Relaxed structures: Pnma Sr3GeO(100) on P21/m HfS3(001)

1 cell of Sr3GeO(100) on 4 of HfS3(001), with [001] along [010]; the film is strained by +1.2% and +0.8% in the plane and −0.5% along its normal. The learned potential PET-MAD placed the film on the substrate, for up to three pairs of terminations. DFT then relaxed up to 6 Å on each side of the interface, with the rest of the substrate held and the rest of the film rigid, and the same atoms of each slab alone.

The interface (14 Ge, 24 Hf, 14 O, 72 S and 42 Sr atoms), relaxed in r2SCAN+rVV10:
166
Lattice="7.1818 0 0 0 10.1914 0 0 0 64" pbc="T T F"
S 0.893 1.917 7.247
S 4.484 1.917 7.247
S 0.899 4.937 7.237
S 4.49 4.937 7.237
S 0.893 7.012 7.247
S 4.484 7.012 7.247
S 0.899 10.032 7.237
S 4.49 10.032 7.237
Hf 2.691 0.877 8.796
Hf 6.282 0.877 8.796
Hf 2.691 5.973 8.796
Hf 6.282 5.973 8.796
S 2.692 3.425 9.697
S 6.283 3.425 9.697
S 2.692 8.521 9.697
S 6.283 8.521 9.697
S 0.897 0.874 10.644
S 4.488 0.874 10.644
S 0.897 5.97 10.644
S 4.488 5.97 10.644
Hf 0.898 3.423 11.541
Hf 4.489 3.423 11.541
Hf 0.898 8.519 11.541
Hf 4.489 8.519 11.541
S 2.693 2.38 13.087
S 6.284 2.38 13.087
S 2.693 4.452 13.102
S 6.284 4.452 13.102
S 2.693 7.475 13.087
S 6.284 7.475 13.087
S 2.693 9.548 13.102
S 6.284 9.548 13.102
S 0.898 1.025 16.145
S 4.489 1.025 16.145
S 0.898 6.12 16.145
S 4.489 6.12 16.145
S 0.898 3.098 16.16
S 4.489 3.098 16.16
S 0.898 8.193 16.16
S 4.489 8.193 16.16
Hf 2.693 2.054 17.705
Hf 6.284 2.054 17.705
Hf 2.693 7.149 17.705
Hf 6.284 7.149 17.705
S 2.693 4.603 18.607
S 6.284 4.603 18.607
S 2.693 9.698 18.607
S 6.284 9.698 18.607
S 0.898 2.053 19.559
S 4.489 2.053 19.559
S 0.898 7.149 19.559
S 4.489 7.149 19.559
Hf 0.898 4.602 20.46
Hf 4.489 4.602 20.46
Hf 0.898 9.698 20.46
Hf 4.489 9.698 20.46
S 2.693 0.535 22.021
S 6.284 0.535 22.021
S 2.693 3.558 22.005
S 6.284 3.558 22.005
S 2.693 5.631 22.021
S 6.284 5.631 22.021
S 2.693 8.654 22.005
S 6.284 8.654 22.005
S 0.898 2.203 25.063
S 4.489 2.203 25.063
S 0.898 4.276 25.078
S 4.489 4.276 25.078
S 0.898 7.299 25.063
S 4.489 7.299 25.063
S 0.898 9.372 25.078
S 4.489 9.372 25.078
Hf 2.693 3.232 26.624
Hf 6.284 3.232 26.624
Hf 2.693 8.328 26.624
Hf 6.284 8.328 26.624
S 2.706 0.692 27.564
S 6.267 0.679 27.555
S 2.705 5.775 27.585
S 6.273 5.786 27.584
S 0.881 3.233 28.442
S 0.895 8.326 28.445
S 4.509 3.231 28.47
S 4.489 8.327 28.469
Hf 0.879 0.685 29.397
Hf 0.89 5.782 29.438
Hf 4.505 0.686 29.465
Hf 4.5 5.779 29.494
S 2.654 1.994 30.812
S 2.668 4.419 30.812
S 2.643 9.69 30.833
S 6.337 1.901 30.921
S 2.656 6.99 30.866
S 6.31 7.086 30.936
S 6.315 9.563 30.897
S 6.335 4.583 30.977
Sr 4.422 3.164 32.73
Sr 4.264 8.408 32.757
Sr 1.359 0.717 33.274
Sr 1.717 5.617 33.346
O 1.903 3.207 34.214
O 1.957 8.566 34.231
Ge 5.33 0.717 34.745
Ge 4.76 5.798 34.837
Sr 7.147 3.379 35.629
Sr 0.005 8.22 35.566
Sr 3.441 3.03 36.031
Sr 3.465 8.603 36.052
Ge 2.476 5.81 37.562
Sr 6.315 0.703 37.796
Sr 5.687 5.817 37.849
O 6.108 3.261 37.894
O 6.109 8.357 37.876
Ge 2.443 0.721 38.058
Sr 0.885 3.561 39.334
Sr 0.885 8.057 39.335
Sr 4.475 2.962 39.675
Sr 4.477 8.656 39.676
Sr 2.098 0.714 41.232
Ge 6.123 5.809 41.165
O 2.506 3.26 41.277
Sr 2.915 5.809 41.32
O 2.506 8.358 41.275
Ge 6.072 0.714 41.387
Sr 0.536 3.56 42.875
Sr 0.537 8.059 42.877
Sr 4.127 2.961 43.217
Sr 4.127 8.657 43.218
Ge 2.48 5.809 44.706
Sr 6.506 0.714 44.774
O 6.096 3.262 44.817
O 6.098 8.357 44.818
Ge 2.532 0.713 44.929
Sr 5.688 5.809 44.861
Sr 0.885 3.561 46.417
Sr 0.885 8.057 46.419
Sr 4.475 2.962 46.759
Sr 4.477 8.656 46.76
Ge 6.123 5.809 48.249
Sr 2.098 0.714 48.316
O 2.506 3.26 48.361
Sr 2.915 5.809 48.404
O 2.506 8.358 48.359
Ge 6.072 0.714 48.471
Sr 0.536 3.56 49.959
Sr 0.537 8.059 49.961
Sr 4.127 2.961 50.301
Sr 4.127 8.657 50.302
Ge 2.529 5.812 51.725
Sr 6.441 0.714 51.906
O 6.086 3.274 51.888
Sr 5.696 5.811 51.897
O 6.086 8.343 51.889
Ge 2.578 0.714 52.003
Sr 0.977 3.535 53.351
Sr 0.977 8.086 53.353
Sr 4.555 3.061 54.004
Sr 4.555 8.557 54.003
Ge 6.226 5.809 55.206
Sr 2.378 0.716 55.327
Ge 6.337 0.711 55.322
O 2.321 3.319 55.397
O 2.321 8.298 55.399
Sr 2.89 5.811 55.55
Sr 0.251 3.334 56.713
Sr 0.25 8.29 56.714

The strained slab of Pnma Sr3GeO(100) alone (14 Ge, 14 O and 42 Sr atoms), relaxed in r2SCAN+rVV10:
70
Lattice="7.1818 0 0 0 10.1914 0 0 0 38.4" pbc="T T F"
Sr 4.674 3.204 7.288
Sr 4.674 8.405 7.288
Sr 2.098 0.708 8.554
O 2.61 3.208 8.625
O 2.61 8.401 8.626
Sr 2.498 5.804 8.691
Ge 5.759 5.804 8.733
Ge 5.847 0.709 8.805
Sr 0.379 3.427 10.019
Sr 0.378 8.18 10.019
Sr 3.957 3.027 10.651
Sr 3.957 8.58 10.652
Ge 2.358 5.803 12.007
Sr 6.385 0.708 12.127
O 6.026 3.244 12.131
Sr 5.687 5.803 12.124
O 6.026 8.363 12.131
Ge 2.392 0.708 12.236
Sr 0.797 3.554 13.716
Sr 0.797 8.051 13.717
Sr 4.387 2.956 14.057
Sr 4.389 8.65 14.058
Ge 6.035 5.803 15.547
Sr 2.01 0.707 15.614
O 2.419 3.254 15.659
Sr 2.827 5.803 15.702
O 2.418 8.352 15.657
Ge 5.984 0.707 15.769
Sr 0.448 3.554 17.257
Sr 0.449 8.052 17.259
Sr 4.04 2.955 17.599
Sr 4.039 8.651 17.6
Ge 2.393 5.803 19.088
Sr 6.418 0.707 19.156
O 6.008 3.256 19.199
Sr 5.601 5.803 19.243
O 6.01 8.35 19.2
Ge 2.444 0.707 19.311
Sr 0.797 3.554 20.799
Sr 0.797 8.051 20.801
Sr 4.387 2.956 21.141
Sr 4.389 8.65 21.142
Ge 6.035 5.803 22.631
Sr 2.01 0.707 22.698
O 2.419 3.254 22.743
O 2.418 8.352 22.741
Sr 2.827 5.803 22.786
Ge 5.984 0.707 22.853
Sr 0.448 3.554 24.341
Sr 0.449 8.052 24.343
Sr 4.04 2.955 24.683
Sr 4.039 8.651 24.684
Ge 2.441 5.806 26.107
Sr 6.353 0.708 26.288
O 5.998 3.267 26.27
Sr 5.608 5.804 26.279
O 5.999 8.336 26.271
Ge 2.491 0.707 26.385
Sr 0.889 3.529 27.733
Sr 0.889 8.079 27.735
Sr 4.468 3.054 28.386
Sr 4.467 8.551 28.385
Ge 6.138 5.803 29.588
Sr 2.29 0.71 29.709
Ge 6.25 0.705 29.704
O 2.234 3.313 29.779
O 2.233 8.291 29.781
Sr 2.802 5.805 29.932
Sr 0.164 3.327 31.095
Sr 0.163 8.284 31.096

The interface (14 Ge, 24 Hf, 14 O, 72 S and 42 Sr atoms), relaxed in r2SCAN+rVV10:
166
Lattice="7.1818 0 0 0 10.1914 0 0 0 64" pbc="T T F"
S 0.893 1.917 7.149
S 4.484 1.917 7.149
S 0.899 4.937 7.139
S 4.49 4.937 7.139
S 0.893 7.012 7.149
S 4.484 7.012 7.149
S 0.899 10.032 7.139
S 4.49 10.032 7.139
Hf 2.691 0.877 8.698
Hf 6.282 0.877 8.698
Hf 2.691 5.973 8.698
Hf 6.282 5.973 8.698
S 2.692 3.425 9.599
S 6.283 3.425 9.599
S 2.692 8.521 9.599
S 6.283 8.521 9.599
S 0.897 0.874 10.546
S 4.488 0.874 10.546
S 0.897 5.97 10.546
S 4.488 5.97 10.546
Hf 0.898 3.423 11.444
Hf 4.489 3.423 11.444
Hf 0.898 8.519 11.444
Hf 4.489 8.519 11.444
S 2.693 2.38 12.989
S 6.284 2.38 12.989
S 2.693 4.452 13.004
S 6.284 4.452 13.004
S 2.693 7.475 12.989
S 6.284 7.475 12.989
S 2.693 9.548 13.004
S 6.284 9.548 13.004
S 0.898 1.025 16.047
S 4.489 1.025 16.047
S 0.898 6.12 16.047
S 4.489 6.12 16.047
S 0.898 3.098 16.062
S 4.489 3.098 16.062
S 0.898 8.193 16.062
S 4.489 8.193 16.062
Hf 2.693 2.054 17.608
Hf 6.284 2.054 17.608
Hf 2.693 7.149 17.608
Hf 6.284 7.149 17.608
S 2.693 4.603 18.509
S 6.284 4.603 18.509
S 2.693 9.698 18.509
S 6.284 9.698 18.509
S 0.898 2.053 19.461
S 4.489 2.053 19.461
S 0.898 7.149 19.461
S 4.489 7.149 19.461
Hf 0.898 4.602 20.362
Hf 4.489 4.602 20.362
Hf 0.898 9.698 20.362
Hf 4.489 9.698 20.362
S 2.693 0.535 21.923
S 6.284 0.535 21.923
S 2.693 3.558 21.908
S 6.284 3.558 21.908
S 2.693 5.631 21.923
S 6.284 5.631 21.923
S 2.693 8.654 21.908
S 6.284 8.654 21.908
S 0.898 2.203 24.965
S 4.489 2.203 24.965
S 0.898 4.276 24.981
S 4.489 4.276 24.981
S 0.898 7.299 24.965
S 4.489 7.299 24.965
S 0.898 9.372 24.981
S 4.489 9.372 24.981
Hf 2.693 3.232 26.526
Hf 6.284 3.232 26.526
Hf 2.693 8.328 26.526
Hf 6.284 8.328 26.526
S 2.665 0.689 27.488
S 6.279 0.68 27.49
S 2.685 5.765 27.465
S 6.319 5.78 27.46
S 4.501 3.222 28.342
S 0.877 3.229 28.359
S 0.889 8.325 28.378
S 4.5 8.324 28.358
Hf 4.467 0.694 29.33
Hf 4.521 5.738 29.266
Hf 0.86 0.716 29.408
Hf 0.896 5.738 29.385
S 2.655 2.113 30.717
S 2.711 4.377 30.713
S 2.77 6.946 30.692
S 6.275 4.433 30.805
S 2.662 9.718 30.795
S 6.235 1.962 30.862
S 6.312 7.02 30.865
S 6.247 9.695 30.917
Sr 4.33 5.742 32.797
Sr 3.999 0.9 32.948
Sr 1.335 7.942 32.894
Sr 1.136 3.426 33.18
O 1.685 5.798 34.142
O 1.879 1.343 34.311
Ge 5.276 3.397 34.777
Ge 4.505 8.454 34.849
Sr 7.138 0.706 35.569
Sr 7 6.073 35.692
Sr 3.237 5.68 36.015
Sr 3.367 1.173 36.156
Ge 2.268 8.496 37.577
Sr 6.129 3.39 37.831
O 5.896 0.858 37.89
O 5.914 5.95 37.929
Sr 5.48 8.511 37.855
Ge 2.247 3.425 38.14
Sr 0.684 0.557 39.374
Sr 0.684 6.252 39.373
Sr 4.276 1.156 39.716
Sr 4.274 5.654 39.715
Ge 5.922 8.501 41.205
O 2.305 0.858 41.315
Sr 1.897 3.405 41.272
O 2.306 5.951 41.317
Ge 5.871 3.405 41.427
Sr 2.714 8.501 41.36
Sr 0.336 0.559 42.917
Sr 0.335 6.251 42.915
Sr 3.926 1.157 43.258
Sr 3.927 5.652 43.257
Ge 2.28 8.5 44.746
Sr 6.305 3.405 44.814
O 5.897 0.856 44.858
O 5.895 5.953 44.857
Sr 5.488 8.501 44.901
Ge 2.331 3.405 44.969
Sr 0.684 0.557 46.458
Sr 0.684 6.252 46.457
Sr 4.276 1.156 46.8
Sr 4.274 5.654 46.799
Ge 5.922 8.501 48.288
O 2.305 0.858 48.398
Sr 1.897 3.405 48.355
O 2.306 5.951 48.4
Sr 2.714 8.501 48.444
Ge 5.871 3.405 48.511
Sr 0.336 0.559 50.001
Sr 0.335 6.251 49.999
Sr 3.926 1.157 50.342
Sr 3.927 5.652 50.341
O 5.866 0.858 51.919
Sr 6.288 3.402 51.908
O 5.903 5.963 51.91
Ge 2.266 8.429 51.86
Ge 2.331 3.378 52.035
Sr 5.521 8.524 51.972
Sr 0.708 0.641 53.429
Sr 4.081 5.667 53.597
Sr 0.503 6.186 53.78
Sr 4.24 1.111 54.039
Ge 6.001 3.473 55.324
Ge 5.908 8.553 55.292
O 1.978 0.876 55.5
Sr 2.531 8.508 55.549
Sr 2.098 3.486 55.599
O 2.761 5.982 55.575
Sr 7.05 0.838 56.76
Sr 4.921 5.971 56.816

The strained slab of Pnma Sr3GeO(100) alone (14 Ge, 14 O and 42 Sr atoms), relaxed in r2SCAN+rVV10:
70
Lattice="7.1818 0 0 0 10.1914 0 0 0 38.4" pbc="T T F"
Sr 4.251 0.864 7.258
Sr 4.252 5.854 7.257
Sr 1.676 3.358 8.523
O 2.188 0.86 8.596
O 2.188 5.858 8.596
Sr 2.077 8.454 8.663
Ge 5.338 8.455 8.703
Ge 5.425 3.359 8.774
Sr 7.138 0.639 9.989
Sr 7.139 6.078 9.988
Sr 3.535 1.04 10.622
Sr 3.536 5.677 10.621
Ge 1.938 8.454 11.978
O 5.606 0.822 12.101
Sr 5.965 3.358 12.098
O 5.605 5.894 12.101
Sr 5.266 8.454 12.093
Ge 1.971 3.359 12.207
Sr 0.377 0.51 13.687
Sr 0.377 6.205 13.686
Sr 3.969 1.109 14.028
Sr 3.967 5.606 14.027
Ge 5.615 8.454 15.517
O 1.998 0.811 15.627
Sr 1.59 3.358 15.584
O 1.999 5.904 15.629
Ge 5.564 3.358 15.739
Sr 2.407 8.454 15.672
Sr 0.029 0.511 17.229
Sr 0.028 6.204 17.227
Sr 3.619 1.11 17.57
Sr 3.62 5.605 17.569
Sr 5.998 3.358 19.126
Ge 1.973 8.453 19.058
O 5.59 0.809 19.17
O 5.588 5.906 19.169
Sr 5.181 8.453 19.213
Ge 2.024 3.357 19.281
Sr 0.377 0.51 20.771
Sr 0.377 6.205 20.77
Sr 3.969 1.109 21.112
Sr 3.967 5.606 21.111
Ge 5.615 8.454 22.601
O 1.998 0.811 22.711
Sr 1.59 3.358 22.668
O 1.999 5.904 22.713
Ge 5.564 3.358 22.823
Sr 2.407 8.454 22.756
Sr 0.029 0.511 24.313
Sr 0.028 6.204 24.311
Sr 3.619 1.11 24.654
Sr 3.62 5.605 24.653
O 5.559 0.811 26.232
Sr 5.981 3.355 26.221
O 5.596 5.916 26.222
Ge 1.959 8.382 26.172
Ge 2.024 3.331 26.348
Sr 5.213 8.477 26.284
Sr 0.401 0.594 27.741
Sr 3.774 5.62 27.909
Sr 0.196 6.139 28.092
Sr 3.933 1.063 28.351
Ge 5.694 3.426 29.637
Ge 5.601 8.506 29.604
O 1.671 0.829 29.812
Sr 1.791 3.439 29.912
O 2.454 5.935 29.887
Sr 2.224 8.461 29.861
Sr 6.743 0.791 31.072
Sr 4.614 5.924 31.128
